Relaxed crystal structures

SnNbO4 (Cm), relaxed in r2SCAN+rVV10:
{"group": "Cm", "cell": {"a": 13.182, "b": 3.823, "c": 6.257, "beta": 92.85}, "sites": [["Sn", "2a", 0, 0, 0], ["Sn", "2a", 0.4259, 0, 0.5121], ["Nb", "2a", 0.1405, 0, 0.4974], ["Nb", "2a", 0.2809, 0, 0.969], ["O", "2a", 0.1361, 0, 0.8209], ["O", "2a", 0.1895, 0, 0.2192], ["O", "2a", 0.2798, 0, 0.6078], ["O", "2a", 0.3806, 0, 0.2072], ["O", "2a", 0.4422, 0, 0.8362], ["O", "2a", 0.5976, 0, 0.4777], ["O", "2a", 0.7969, 0, 0.9287], ["O", "2a", 0.9763, 0, 0.5164]]}

NbOF (P63mc), relaxed in r2SCAN+rVV10:
{"group": "P6_3mc", "cell": {"a": 2.926, "c": 9.78}, "sites": [["Nb", "2b", "1/3", "2/3", 0.75], ["O", "2b", "1/3", "2/3", 0.1288], ["F", "2b", "1/3", "2/3", 0.3888]]}

MgNb2O4 (Pmma), relaxed in r2SCAN+rVV10:
{"group": "Pmma", "cell": {"a": 10.547, "b": 2.93, "c": 4.98}, "sites": [["Mg", "2a", 0, 0, 0], ["Nb", "2e", 0.25, 0, 0.6581], ["Nb", "2f", 0.25, 0.5, 0.1664], ["O", "4i", 0.1278, 0, 0.3196], ["O", "4j", 0.1215, 0.5, 0.84]]}

CaNb2O4 (Pbcm), relaxed in r2SCAN+rVV10:
{"group": "Pbcm", "cell": {"a": 5.829, "b": 5.08, "c": 11.789}, "sites": [["Ca", "4c", 0.1836, 0.25, 0], ["Nb", "4d", 0.1273, 0.901, 0.25], ["Nb", "4d", 0.6247, 0.9049, 0.25], ["O", "8e", 0.1178, 0.5694, 0.1364], ["O", "8e", 0.622, 0.5699, 0.1421]]}

NbO2Br (Pnma), relaxed in r2SCAN+rVV10:
{"group": "Pnma", "cell": {"a": 19.382, "b": 3.678, "c": 3.883}, "sites": [["Nb", "4c", 0.0734, 0.25, 0.0374], ["O", "4c", 0.9663, 0.25, 0.0154], ["O", "4c", 0.0814, 0.25, 0.4983], ["Br", "4c", 0.8205, 0.25, 0.0056]]}

AlNbO3 (P-6m2), relaxed in r2SCAN+rVV10:
{"group": "P-6m2", "cell": {"a": 3.022, "c": 6.404}, "sites": [["Al", "1a", 0, 0, 0], ["Nb", "1d", "1/3", "2/3", 0.5], ["O", "1c", "1/3", "2/3", 0], ["O", "2g", 0, 0, 0.3024]]}

Al3NbO6 (P63/mmc), relaxed in r2SCAN+rVV10:
{"group": "P6_3/mmc", "cell": {"a": 3.014, "c": 24.303}, "sites": [["Al", "2a", 0, 0, 0], ["Nb", "2b", 0, 0, 0.25], ["O", "4f", "1/3", "2/3", 0.0386], ["Al", "4f", "1/3", "2/3", 0.118], ["O", "4e", 0, 0, 0.1183], ["O", "4f", "1/3", "2/3", 0.1978]]}

Al5Nb3O12 (P-3c1), relaxed in r2SCAN:
{"group": "P-3c1", "cell": {"a": 4.917, "c": 18.968}, "sites": [["Al", "2b", 0, 0, 0], ["Al", "4d", "1/3", "2/3", 0.9797], ["Al", "4d", "1/3", "2/3", 0.1155], ["Nb", "6f", 0.3299, 0, 0.25], ["O", "12g", 0.3227, 0.9656, 0.0521], ["O", "12g", 0.6423, 0.9794, 0.1792]]}

Al5Nb3O12 (P63/m), relaxed in r2SCAN:
{"group": "P6_3/m", "cell": {"a": 4.917, "c": 18.951}, "sites": [["Al", "2b", 0, 0, 0], ["Al", "4f", "1/3", "2/3", 0.9797], ["Al", "4f", "1/3", "2/3", 0.1157], ["Nb", "6h", 0.3329, 1.0069, 0.25], ["O", "12i", 0.3229, 0.9657, 0.0521], ["O", "12i", 0.6427, 0.9777, 0.1793]]}

Al5Nb3O12 (P-3c1), relaxed in r2SCAN+rVV10:
{"group": "P-3c1", "cell": {"a": 4.908, "c": 18.9}, "sites": [["Al", "2b", 0, 0, 0], ["Al", "4d", "1/3", "2/3", 0.9793], ["Al", "4d", "1/3", "2/3", 0.1155], ["Nb", "6f", 0.3298, 0, 0.25], ["O", "12g", 0.3224, 0.9657, 0.0523], ["O", "12g", 0.6432, 0.9803, 0.179]]}

Al5Nb3O12 (P63/mmc), relaxed in r2SCAN+rVV10:
{"group": "P6_3/mmc", "cell": {"a": 3.02, "c": 49.712}, "sites": [["Al", "2a", 0, 0, 0], ["O", "4f", "1/3", "2/3", 0.0188], ["Al", "4f", "1/3", "2/3", 0.0576], ["O", "4e", 0, 0, 0.0579], ["O", "4f", "1/3", "2/3", 0.0965], ["Nb", "4f", "1/3", "2/3", 0.6218], ["O", "4f", "1/3", "2/3", 0.1471], ["Al", "4f", "1/3", "2/3", 0.1859], ["O", "4e", 0, 0, 0.1859], ["O", "4f", "1/3", "2/3", 0.2247], ["Nb", "2d", "1/3", "2/3", 0.75]]}

Al5Nb3O12 (Cmcm), relaxed in r2SCAN+rVV10:
{"group": "Cmcm", "cell": {"a": 8.518, "b": 4.942, "c": 18.953}, "sites": [["Al", "4a", 0, 0, 0], ["Al", "8e", 0.329, 0, 0], ["Al", "8f", 0, 0.6616, 0.1175], ["Nb", "4c", 0, 0.3253, 0.25], ["Nb", "8g", 0.3296, 0.337, 0.25], ["O", "8f", 0, 0.3657, 0.0561], ["O", "16h", 0.3452, 0.3229, 0.0507], ["O", "8f", 0, 0.9742, 0.1791], ["O", "16h", 0.3442, 0.0122, 0.1798]]}
